Relaxed surfaces of Fe4Ge2B (I4/mcm)

Miller indices refer to the conventional cell with roughly a = 8.9 Å, c = 4.2 Å. A slab's termination, or an adsorbate's site, needn't be the most stable one. Unless it was free, the lattice is the bulk crystal's, which may come from another functional.

A (110) slab (4 B, 16 Fe and 8 Ge atoms, net moment 37.8 μB), relaxed in r2SCAN:
28
Lattice="4.1224 0 0 2.0612 6.3815 0 0 0 26.9031" pbc="T T F"
Ge 2.061 5.51 7.064
Fe 4.122 5.744 8.461
Fe 4.122 0.84 8.676
Ge 4.122 3.248 8.665
Fe 2.061 1.857 9.503
Fe 2.061 4.635 9.489
B 1.09 0.025 10.295
B 3.033 0.025 10.295
Fe 4.122 1.814 11.035
Fe 4.122 4.585 10.982
Ge 2.061 3.223 11.614
Fe 2.061 0.783 12.093
Fe 2.061 5.641 12.058
Ge 4.122 5 13.429
Ge 4.122 1.381 13.475
Fe 2.061 0.74 14.845
Fe 2.061 5.598 14.81
Ge 2.061 3.159 15.29
Fe 4.122 1.797 15.922
Fe 4.122 4.568 15.868
B 3.033 6.356 16.608
B 5.212 6.356 16.608
Fe 2.061 1.746 17.414
Fe 2.061 4.525 17.4
Ge 4.122 3.134 18.238
Fe 4.122 5.541 18.227
Fe 4.122 0.638 18.442
Ge 2.061 0.872 19.839

A (211) slab (8 B, 32 Fe and 16 Ge atoms, net moment 78.3 μB), relaxed in r2SCAN:
56
Lattice="6.7062 0 0 -1.9006 8.6804 0 0 0 26.1093" pbc="T T F"
Ge 3.733 4.96 7.084
Fe -0.703 5.825 7.503
Ge -1.442 8.24 7.687
B 0.332 4.07 8.243
Fe 2.337 3.267 8.274
Fe -0.008 1.942 8.458
Fe 1.739 5.562 8.598
Fe 5.052 3.821 8.87
Fe 4.447 6.22 9.274
Fe 0.175 7.355 9.309
Ge 2.065 1.146 9.471
B -0.242 5.307 9.555
Ge 2.477 7.69 9.818
Fe 0.761 3.467 10.243
Fe 4.78 8.496 10.249
Ge 3.06 4.372 10.4
Ge 5.298 2.003 10.471
B -0.943 6.679 10.994
Fe 1.114 5.845 11.18
Fe 5.392 4.537 11.284
Fe 0.465 8.273 11.553
Fe 3.738 6.426 11.736
Fe 0.72 1.457 11.953
Fe 5.006 0.157 12.103
B -1.574 8.01 12.369
Ge 0.715 3.956 12.687
Ge 3.019 1.688 12.772
Fe 5.347 2.484 13.022
Fe -0.542 6.196 13.087
Ge 1.786 6.992 13.337
Ge 4.09 4.724 13.422
B 6.38 0.67 13.74
Fe -0.2 8.523 14.006
Fe 4.086 7.223 14.157
Fe 1.068 2.254 14.373
Fe 4.341 0.407 14.556
Fe -0.587 4.143 14.825
Fe 3.692 2.835 14.929
B 5.749 2.001 15.115
Ge -0.493 6.677 15.639
Ge 1.745 4.309 15.709
Fe 0.026 0.184 15.86
Fe 4.044 5.214 15.867
Ge 2.328 0.99 16.292
B 5.048 3.374 16.554
Ge 2.741 7.534 16.638
Fe 4.63 1.325 16.8
Fe 0.358 2.461 16.835
Fe -0.246 4.86 17.239
Fe 3.066 3.118 17.511
Fe 4.813 6.739 17.652
Fe 2.469 5.413 17.835
B 4.473 4.611 17.866
Ge 6.248 0.44 18.422
Fe 5.508 2.856 18.607
Ge 1.072 3.721 19.025

A (001) slab (10 B, 40 Fe and 20 Ge atoms, net moment 98.4 μB), relaxed in r2SCAN with the first 28 atoms held:
70
Lattice="9.0249 0 0 0 9.0249 0 0 0 23.4154" pbc="T T F"
Fe 7.229 0.728 10.162
Ge 3.234 1.278 10.162
Fe 0.728 1.796 10.162
Fe 5.241 2.717 10.162
Ge 7.747 3.234 10.162
Fe 2.717 3.784 10.162
Fe 6.308 5.241 10.162
Ge 1.278 5.791 10.162
Fe 3.784 6.308 10.162
Fe 8.296 7.229 10.162
Ge 5.791 7.747 10.162
Fe 1.796 8.296 10.162
B 0 0 11.192
B 4.512 4.512 11.192
Fe 1.796 0.728 12.223
Ge 5.791 1.278 12.223
Fe 8.296 1.796 12.223
Fe 3.784 2.717 12.223
Ge 1.278 3.234 12.223
Fe 6.308 3.784 12.223
Fe 2.717 5.241 12.223
Ge 7.747 5.791 12.223
Fe 5.241 6.308 12.223
Fe 0.728 7.229 12.223
Ge 3.234 7.747 12.223
Fe 7.229 8.296 12.223
B 0 0 13.254
B 4.512 4.512 13.254
B 0 0 7.475
B 4.512 4.512 7.475
Ge 5.876 1.363 7.952
Ge 1.363 3.149 7.952
Ge 7.661 5.876 7.952
Ge 3.149 7.661 7.952
Fe 1.783 0.681 8.136
Fe 8.343 1.783 8.136
Fe 3.831 2.729 8.136
Fe 6.296 3.831 8.136
Fe 2.729 5.194 8.136
Fe 5.194 6.296 8.136
Fe 0.681 7.242 8.136
Fe 7.242 8.343 8.136
B 0 0 9.289
B 4.512 4.512 9.289
Fe 7.26 0.806 14.282
Ge 3.337 1.176 14.264
Fe 0.806 1.765 14.282
Fe 5.319 2.747 14.282
Ge 7.849 3.337 14.264
Fe 2.747 3.706 14.282
Fe 6.277 5.319 14.282
Ge 1.176 5.688 14.264
Fe 3.706 6.277 14.282
Fe 8.219 7.26 14.282
Ge 5.688 7.849 14.264
Fe 1.765 8.219 14.282
B 0 0 15.319
B 4.512 4.512 15.319
Fe 1.874 0.651 16.225
Fe 8.374 1.874 16.225
Fe 3.862 2.639 16.225
Fe 6.386 3.862 16.225
Fe 2.639 5.163 16.225
Fe 5.163 6.386 16.225
Fe 0.651 7.151 16.225
Fe 7.151 8.374 16.225
Ge 5.977 1.465 16.655
Ge 1.465 3.048 16.655
Ge 7.56 5.977 16.655
Ge 3.048 7.56 16.655

A (001) slab (10 B, 40 Fe and 20 Ge atoms, net moment 96.5 μB), relaxed in r2SCAN:
70
Lattice="9.0249 0 0 0 9.0249 0 0 0 24.446" pbc="T T F"
B 0 0 7.503
Ge 3.035 1.491 7.904
Ge 7.534 3.035 7.904
Ge 1.491 5.989 7.904
Ge 5.989 7.534 7.904
Fe 7.232 0.577 8.137
Fe 0.577 1.793 8.137
Fe 5.083 2.844 8.13
Fe 2.844 3.942 8.13
Fe 6.181 5.083 8.13
Fe 3.942 6.181 8.13
Fe 8.448 7.232 8.137
Fe 1.793 8.448 8.137
B 0 0 9.346
B 4.512 4.512 9.359
Ge 5.748 1.248 10.018
Ge 1.248 3.277 10.018
Ge 7.777 5.748 10.018
Ge 3.277 7.777 10.018
Fe 1.808 0.803 10.194
Fe 8.221 1.808 10.194
Fe 3.736 2.705 10.212
Fe 6.32 3.736 10.212
Fe 2.705 5.289 10.212
Fe 5.289 6.32 10.212
Fe 0.803 7.217 10.194
Fe 7.217 8.221 10.194
B 0 0 11.241
B 4.512 4.512 11.246
Fe 7.179 0.764 12.223
Ge 3.274 1.233 12.223
Fe 0.764 1.846 12.223
Fe 5.284 2.66 12.223
Ge 7.792 3.274 12.223
Fe 2.66 3.741 12.223
Fe 6.364 5.284 12.223
Ge 1.233 5.751 12.223
Fe 3.741 6.364 12.223
Fe 8.261 7.179 12.223
Ge 5.751 7.792 12.223
Fe 1.846 8.261 12.223
B 0 0 13.205
B 4.512 4.512 13.2
Fe 3.736 2.705 14.234
Fe 6.32 3.736 14.234
Fe 2.705 5.289 14.234
Fe 5.289 6.32 14.234
Fe 1.808 0.803 14.252
Fe 8.221 1.808 14.252
Fe 0.803 7.217 14.252
Fe 7.217 8.221 14.252
Ge 5.748 1.248 14.428
Ge 1.248 3.277 14.428
Ge 7.777 5.748 14.428
Ge 3.277 7.777 14.428
B 0 0 15.1
B 4.512 4.512 15.087
Fe 7.232 0.577 16.309
Fe 0.577 1.793 16.309
Fe 5.083 2.844 16.316
Fe 2.844 3.942 16.316
Fe 6.181 5.083 16.316
Fe 3.942 6.181 16.316
Fe 8.448 7.232 16.309
Fe 1.793 8.448 16.309
Ge 3.035 1.491 16.542
Ge 7.534 3.035 16.542
Ge 1.491 5.989 16.542
Ge 5.989 7.534 16.542
B 0 0 16.943

A (101) slab (6 B, 24 Fe and 12 Ge atoms, net moment 59.2 μB), relaxed in r2SCAN:
42
Lattice="6.7062 0 0 0.6335 6.6762 0 0 0 24.7838" pbc="T T F"
Ge 4.983 0.218 7.197
Fe 1.286 3.515 7.315
Fe 3.635 2.286 7.657
Ge 3.246 4.773 7.797
Fe 1.194 6.275 7.918
B 1.579 1.52 7.957
Fe 6.288 2.008 8.392
Fe 2.962 0.266 8.864
Ge 6.546 4.368 9.032
Fe 2.005 2.881 9.527
B 0.987 0.896 9.643
Fe 5.668 0.037 9.767
Ge 4.295 2.156 10.033
Fe 1.984 5.459 10.162
Fe 6.642 2.375 10.869
Ge 4.298 5.672 10.98
Fe 2.346 1.129 11.343
B 0.334 0.299 11.445
Fe 6.631 5.034 11.576
Ge 1.982 3.508 11.916
Fe 5.009 0.873 12.098
Fe 2.331 5.803 12.686
Ge 5.358 3.168 12.868
Fe 0.708 1.642 13.208
B 7.006 6.377 13.338
Fe 4.993 5.547 13.441
Ge 3.042 1.004 13.804
Fe 0.698 4.301 13.915
Fe 5.355 1.218 14.622
Ge 3.044 4.52 14.751
Fe 1.671 6.639 15.017
B 6.353 5.78 15.141
Fe 5.335 3.796 15.257
Ge 0.794 2.308 15.752
Fe 4.377 6.41 15.92
Fe 1.051 4.668 16.392
B 5.76 5.156 16.827
Fe 6.145 0.401 16.865
Ge 4.093 1.903 16.987
Fe 3.705 4.391 17.126
Fe 6.053 3.161 17.468
Ge 2.356 6.458 17.586

A (301) slab (10 B, 40 Fe and 20 Ge atoms, net moment 97.4 μB), relaxed in r2SCAN:
70
Lattice="8.886 0 0 4.3031 7.7746 0 0 0 26.7613" pbc="T T F"
Ge 11.151 4.62 7.312
Fe 3.891 6.574 7.324
Fe 7.6 1.188 8.03
B 0.662 0.479 8.138
Fe 9.79 2.611 8.093
Ge 5.061 1.156 8.247
Ge 8.137 6.373 8.25
Fe 10.665 6.892 8.416
Fe 2.689 0.869 8.82
Fe 5.75 6.546 9.094
B 12.615 7.406 9.296
Ge 7.795 3.227 9.403
Fe 3.512 5.331 9.357
Fe 9.81 4.913 9.549
Ge 2.654 3.068 9.726
Fe 9.464 1.269 10.142
Fe 6.921 0.941 10.374
Fe 9.069 7.413 10.399
B 11.02 6.517 10.502
Ge 5.261 4.557 10.678
Fe 7.666 5.354 10.727
Ge 6.639 7.663 11.158
Fe 4.195 6.86 11.336
Fe 9.429 3.483 11.533
Fe 2.741 4.779 11.644
B 9.629 5.677 11.609
Ge 5.009 1.517 11.898
Fe 6.932 3.252 11.888
Ge 8.435 1.256 12.408
Fe 10.861 7.285 12.503
B 8.184 4.815 12.789
Fe 6.186 5.72 12.77
Fe 8.38 7 12.81
Ge 2.271 2.797 13.105
Fe 4.736 3.664 13.087
Fe 10.167 5.121 13.674
Ge 3.746 5.988 13.656
Fe 6.524 1.785 13.952
Fe 8.717 3.066 13.991
B 6.719 3.97 13.973
Fe 4.043 1.5 14.259
Ge 6.468 7.529 14.353
Fe 7.972 5.533 14.873
Ge 9.894 7.268 14.863
Fe 3.277 4.006 15.118
B 5.274 3.108 15.152
Fe 5.474 5.302 15.228
Fe 1.823 1.926 15.425
Ge 8.264 1.122 15.603
Fe 7.237 3.431 16.034
Ge 9.642 4.228 16.083
B 3.883 2.268 16.259
Fe 3.679 0.07 16.387
Fe 5.834 1.372 16.362
Fe 5.439 7.517 16.619
Ge 3.363 5.717 17.035
Fe 5.093 3.873 17.213
Fe 2.506 3.454 17.405
Ge 7.108 5.558 17.358
B 2.288 1.379 17.466
Fe 9.154 2.239 17.667
Fe 7.912 0.141 17.941
Fe 4.238 1.893 18.346
Ge 6.766 2.412 18.512
Ge 9.843 7.629 18.515
B 1.052 0.532 18.623
Fe 5.113 6.175 18.669
Fe 7.303 7.597 18.731
Fe 2.127 2.211 19.437
Ge 3.753 4.165 19.45

A (321) slab (10 B, 40 Fe and 20 Ge atoms, net moment 98.8 μB), relaxed in r2SCAN with the first 28 atoms held:
70
Lattice="6.7062 0 0 -3.1676 11.7006 0 0 0 25.5043" pbc="T T F"
B -0.95 5.947 11.148
Fe 0.718 2.701 11.165
Ge 3.036 3.548 11.237
Fe 0.431 7.64 11.349
Ge 1.95 0.453 11.379
Fe -1.182 9.58 11.383
Fe 1.065 5.173 11.544
Fe 3.107 8.364 11.82
Ge 5.39 1.384 11.985
Fe 5.355 3.957 11.982
Fe 3.741 5.897 12.016
Ge 1.136 9.989 12.128
B -1.584 7.591 12.217
Fe 3.454 10.836 12.199
Fe -0.549 5.989 13.305
B -2.217 9.235 13.287
Ge 1.769 6.836 13.377
Fe 0.718 1.168 13.522
Ge 0.683 3.741 13.519
Fe -0.836 10.928 13.489
Fe -0.202 8.461 13.684
Fe 1.84 11.652 13.96
Ge 4.123 4.672 14.125
Fe 4.087 7.245 14.122
Fe 2.474 9.185 14.155
Ge 3.036 1.576 14.267
Fe 5.355 2.423 14.339
B -2.851 10.879 14.357
Fe 1.318 2.954 7.205
Fe 2.985 1.135 7.301
Ge 3.724 3.519 7.597
Fe 5.724 1.806 7.675
Fe -0.664 4.218 8.037
B 1.035 1.106 8.114
Ge 4.448 0.113 8.908
Ge -0.359 8.802 9.009
B 0.373 2.605 9.093
Fe -1.017 11.153 9.097
Fe 1.699 4.373 9.18
Fe 0.008 6.328 9.29
Fe 2.454 1.945 9.491
Fe 4.359 5.054 9.638
Ge 3.601 9.757 9.7
Fe -0.038 0.543 9.833
Ge 2.366 6.76 9.782
Fe 5.012 2.592 9.872
B -0.316 4.339 10.108
Fe 4.653 7.463 10.154
B 6.395 0.789 15.385
Fe -1.775 9.334 15.395
Fe 1.065 2.557 15.629
Ge 0.52 10.084 15.616
Fe -0.571 4.571 15.683
Fe 1.732 0.07 15.842
Ge -0.654 7.043 15.769
Fe 3.644 3.199 16.01
Fe 2.833 10.492 16.206
Fe 4.366 0.754 16.3
B 5.721 2.516 16.422
Fe 3.946 5.682 16.44
Ge 3.071 7.982 16.424
Ge 1.64 5.023 16.629
Fe 0.113 0.981 17.411
B 5.056 3.983 17.414
Ge 2.384 1.667 17.889
Fe 0.367 3.355 17.875
Ge -2.058 10.352 17.953
Fe 3.122 4.005 18.217
Fe 4.811 2.113 18.295
Ge 2.042 11.31 18.541

A (321) slab (10 B, 40 Fe and 20 Ge atoms, net moment 98 μB), relaxed in r2SCAN:
70
Lattice="6.7062 0 0 -3.1676 11.7006 0 0 0 23.7679" pbc="T T F"
Ge 1.807 7.189 6.925
Ge 0.414 3.595 7.035
B -2.13 9.271 7.331
Fe -0.837 10.946 7.305
Fe 0.642 1.165 7.442
Fe -0.119 5.906 7.424
Fe -0.194 8.461 7.575
Ge 4.317 4.77 7.733
Fe 5.13 -0.001 7.784
Ge 3.046 1.629 7.787
Fe 4.134 7.278 7.793
B -2.81 10.797 7.864
Fe 2.572 9.195 7.994
Fe 5.317 2.405 8.226
Ge 0.59 10.169 9.16
B 6.365 0.923 9.332
Fe 1.095 2.539 9.422
Fe -1.733 9.298 9.402
Fe -0.532 4.442 9.462
Ge -0.648 7.024 9.488
Fe 1.717 0.061 9.59
Fe 3.715 3.263 9.831
Ge 2.908 7.924 9.996
Fe 4.333 0.787 10.057
Ge 1.764 4.921 10.061
Fe 2.903 10.56 10.063
B 5.762 2.473 10.324
Fe 4.089 5.684 10.252
B 5.122 4.098 11.346
Fe 0.076 0.872 11.444
Ge 2.397 1.739 11.416
Fe -0.181 5.778 11.605
Fe -1.786 7.745 11.584
Ge -1.798 10.371 11.65
Fe 0.445 3.356 11.783
Fe 2.46 6.509 11.985
Ge 1.536 11.194 12.118
Fe 4.691 2.119 12.184
Fe 3.086 4.086 12.163
Fe 2.829 8.993 12.324
B 4.489 5.766 12.422
Ge 0.508 8.125 12.352
B 3.849 7.391 13.444
Fe 5.522 4.18 13.516
Ge 1.141 4.943 13.707
Fe -1.428 9.077 13.711
Fe 3.54 11.005 13.704
Ge -0.003 1.94 13.772
Fe -0.81 6.601 13.937
Fe 1.188 9.803 14.177
Ge 3.553 2.84 14.28
Fe 3.437 5.422 14.306
Fe 1.81 7.325 14.346
Fe 4.638 0.566 14.366
B 3.246 8.941 14.436
Ge -0.853 11.396 14.608
Fe 4.294 7.459 15.542
Fe 0.333 0.669 15.774
B 2.548 10.767 15.904
Fe 5.477 2.586 15.975
Ge 5.294 5.094 16.035
Ge -0.141 8.235 15.981
Fe -2.225 9.865 15.983
Fe 3.099 1.403 16.192
Fe 3.024 3.958 16.344
Fe 2.263 8.699 16.326
B 5.035 0.593 16.437
Fe 0.574 10.619 16.463
Ge 2.491 6.269 16.733
Ge 1.098 2.675 16.843
